Relaxed surfaces of NbRhP (Pnma)

Miller indices refer to the conventional cell with roughly a = 6.4 Å, b = 3.8 Å, c = 7.2 Å. A slab's termination, or an adsorbate's site, needn't be the most stable one. Unless it was free, the lattice is the bulk crystal's, which may come from another functional.

A (210) slab (20 Nb, 20 P and 20 Rh atoms), relaxed in r2SCAN:
60
Lattice="7.1555 0 0 0 9.8194 0 0 0 25.8274" pbc="T T F"
P 0.908 0.407 7.421
P 2.67 5.317 7.421
Nb 2.221 2.762 7.819
Nb 1.357 7.672 7.819
Rh 0.382 4.899 8.08
Rh 3.195 9.808 8.08
Rh 6.713 2.236 8.253
Rh 4.02 7.145 8.253
P 4.468 1.874 8.401
P 6.265 6.784 8.401
Nb 4.818 4.413 8.611
Nb 5.916 9.322 8.611
P 0.902 3.277 9.842
P 2.676 8.187 9.842
Nb 1.239 0.603 10.031
Nb 2.339 5.513 10.031
Rh 3.248 2.7 10.37
Rh 0.33 7.61 10.37
Rh 4.032 0.105 10.673
Rh 6.701 5.014 10.673
Nb 5.944 2.228 10.92
Nb 4.789 7.138 10.92
P 4.462 4.545 11.17
P 6.271 9.455 11.17
P 2.699 1.178 12.266
P 0.879 6.087 12.266
Nb 1.216 3.41 12.407
Nb 2.362 8.319 12.407
Rh 0.467 0.67 12.818
Rh 3.111 5.58 12.818
Rh 4.045 2.987 13.01
Rh 6.689 7.896 13.01
Nb 4.794 0.247 13.42
Nb 5.939 5.157 13.42
P 6.277 2.479 13.562
P 4.457 7.389 13.562
P 2.693 4.021 14.657
P 0.884 8.931 14.657
Nb 2.367 1.429 14.907
Nb 1.211 6.339 14.907
Rh 0.454 3.553 15.155
Rh 3.123 8.462 15.155
Rh 6.825 0.957 15.458
Rh 3.908 5.867 15.458
Nb 4.817 3.054 15.797
Nb 5.916 7.964 15.797
P 4.48 0.38 15.986
P 6.254 5.29 15.986
Nb 2.338 4.154 17.217
Nb 1.24 9.064 17.217
P 0.89 1.783 17.427
P 2.687 6.693 17.427
Rh 3.135 1.422 17.574
Rh 0.443 6.331 17.574
Rh 6.773 3.668 17.748
Rh 3.96 8.578 17.748
Nb 5.799 0.895 18.009
Nb 4.935 5.804 18.009
P 4.485 3.25 18.407
P 6.248 8.16 18.407

A (112) slab (20 Nb, 20 P and 20 Rh atoms), relaxed in r2SCAN:
60
Lattice="7.373 0 0 -3.5699 9.6342 0 0 0 25.6839" pbc="T T F"
P 2.052 2.223 7.542
P -0.931 4.617 7.451
Rh 0.521 6.463 7.536
Nb 4.072 3.903 8.004
Rh 1.413 0.002 8.065
Rh 4.112 1.093 8.174
P -0.111 8.499 8.215
Nb 2.507 8.629 8.172
Nb -0.586 2.108 8.307
P 2.791 6.116 8.335
Nb -2.128 6.699 8.458
Rh 1.357 4.174 8.68
P 0.117 0.112 9.922
P 4.779 2.491 9.907
Rh -1.1 4.433 9.86
Nb 2.15 1.808 10.159
Nb 0.824 6.596 10.191
Rh -1.284 8.549 10.392
Rh 3.495 7.489 10.507
Nb 1.341 9.447 10.543
Nb 3.509 4.65 10.611
P 0.961 3.902 10.973
Rh -0.55 2.061 11.108
P -1.761 6.331 11.074
Rh 4.209 2.276 12.152
P 2.885 0.353 12.257
P 2.057 7.588 12.335
Nb -3.193 9.369 12.514
Rh 1.556 5.305 12.703
Nb -1.206 4.344 12.767
Nb -0.462 7.45 12.917
Rh 4.149 6.489 12.981
Nb 1.524 2.425 13.17
P 3.648 4.206 13.349
P 6.389 1.807 13.427
Rh 1.496 9.518 13.532
Rh 2.452 0.098 14.575
P 0.092 5.463 14.61
P -2.629 7.892 14.711
Nb 4.363 2.347 15.14
Nb 2.195 7.145 15.073
Rh 2.21 4.305 15.177
Rh -0.385 3.245 15.292
Nb 7.124 0.351 15.525
Nb 4.881 5.198 15.493
P 1.784 2.047 15.762
Rh -0.568 7.361 15.824
P 0.926 9.303 15.777
Rh 4.348 7.62 17.004
Nb 0.46 5.095 17.226
P 2.914 5.678 17.349
Nb 2.488 0.052 17.377
Rh 5.162 1.067 17.509
Nb 3.198 3.165 17.512
P 5.816 3.295 17.469
Rh 0.489 2.158 17.619
Nb 1.633 7.891 17.68
Rh 5.184 5.331 18.148
P 3.652 9.571 18.142
P -0.737 7.177 18.233

A (110) slab (16 Nb, 16 P and 16 Rh atoms), relaxed in r2SCAN:
48
Lattice="7.1555 0 0 0 7.373 0 0 0 27.7812" pbc="T T F"
P 0.916 1.158 7.479
Rh 3.114 0.426 7.95
Nb 6.12 7.276 8.411
Nb 2.212 3.141 8.61
P 2.686 5.627 8.788
P 4.45 1.992 8.889
Rh 6.687 2.591 8.882
Rh 0.313 5.183 9.217
Nb 4.753 4.343 9.834
Nb 1.231 0.399 9.971
Rh 4.024 7.005 10.319
P 0.935 2.92 10.675
P 6.25 6.326 10.787
Rh 3.264 2.142 11.011
Nb 5.94 1.516 11.324
Nb 2.349 4.887 11.402
Rh 6.693 4.226 12.036
P 2.74 0.073 12.252
P 4.456 3.639 12.338
Rh 0.484 6.777 12.616
Nb 4.795 6.175 12.961
Nb 1.235 2.139 13.093
Rh 4.084 1.577 13.598
P 6.283 0.956 13.894
P 0.872 4.749 13.887
Rh 3.072 4.128 14.183
Nb 5.92 3.566 14.688
Nb 2.36 6.903 14.82
Rh 6.672 6.3 15.165
P 2.699 2.066 15.443
P 4.416 5.632 15.529
Rh 0.463 1.478 15.745
Nb 4.807 0.818 16.379
Nb 1.216 4.189 16.457
Rh 3.891 3.563 16.771
P 0.906 6.752 16.994
P 6.221 2.785 17.106
Rh 3.132 6.072 17.462
Nb 5.925 5.305 17.81
Nb 2.402 1.361 17.947
Rh 6.843 0.522 18.564
Rh 0.469 3.113 18.899
P 2.705 3.712 18.892
P 4.47 0.077 18.993
Nb 4.944 2.563 19.172
Nb 1.036 5.802 19.37
Rh 4.041 5.279 19.831
P 6.24 4.547 20.302

A (012) slab (16 Nb, 16 P and 16 Rh atoms), relaxed in r2SCAN:
48
Lattice="6.3514 0 0 0 10.3577 0 0 0 24.4932" pbc="T T F"
Rh 0.979 9.974 7.635
P 4.892 0.052 7.714
P 1.468 7.65 7.659
Nb 6.213 2.349 7.879
Nb 0.223 5.467 8.19
Rh 5.396 8.117 8.187
Rh 2.196 3.764 8.719
P 1.846 1.396 8.842
P 4.55 4.075 8.784
Nb 3.321 6.327 8.826
Nb 3.017 9.326 9.137
Rh 4.083 1.711 9.332
Nb 6.176 10.211 10.017
Rh 0.888 7.489 10.052
P 4.841 7.754 10.331
P 1.513 5.207 10.396
Nb 0.181 2.812 10.513
Rh 5.414 5.476 10.692
Rh 2.225 0.989 11.182
Nb 3.356 3.64 11.376
P 4.669 1.338 11.587
P 1.648 9.095 11.563
Nb 2.982 6.717 11.806
Rh 4.131 9.4 11.832
Rh 0.955 4.783 12.661
Nb 6.158 7.466 12.687
P 1.493 2.487 12.907
P 4.824 5.088 12.93
Nb 0.18 0.185 13.117
Rh 5.401 2.837 13.312
Rh 2.238 8.707 13.801
Nb 3.357 1.013 13.98
P 4.689 8.976 14.097
P 1.666 6.429 14.162
Rh 4.064 6.694 14.442
Nb 3 3.972 14.477
Rh 0.908 2.114 15.161
Nb 6.192 4.856 15.357
P 5.022 2.429 15.652
Nb 0.145 7.855 15.667
P 1.374 10.108 15.709
Rh 5.372 0.062 15.775
Rh 2.22 6.066 16.306
Nb 3.399 8.716 16.303
Nb 3.038 1.476 16.614
P 1.716 3.773 16.78
P 4.644 6.532 16.834
Rh 4.155 4.209 16.859
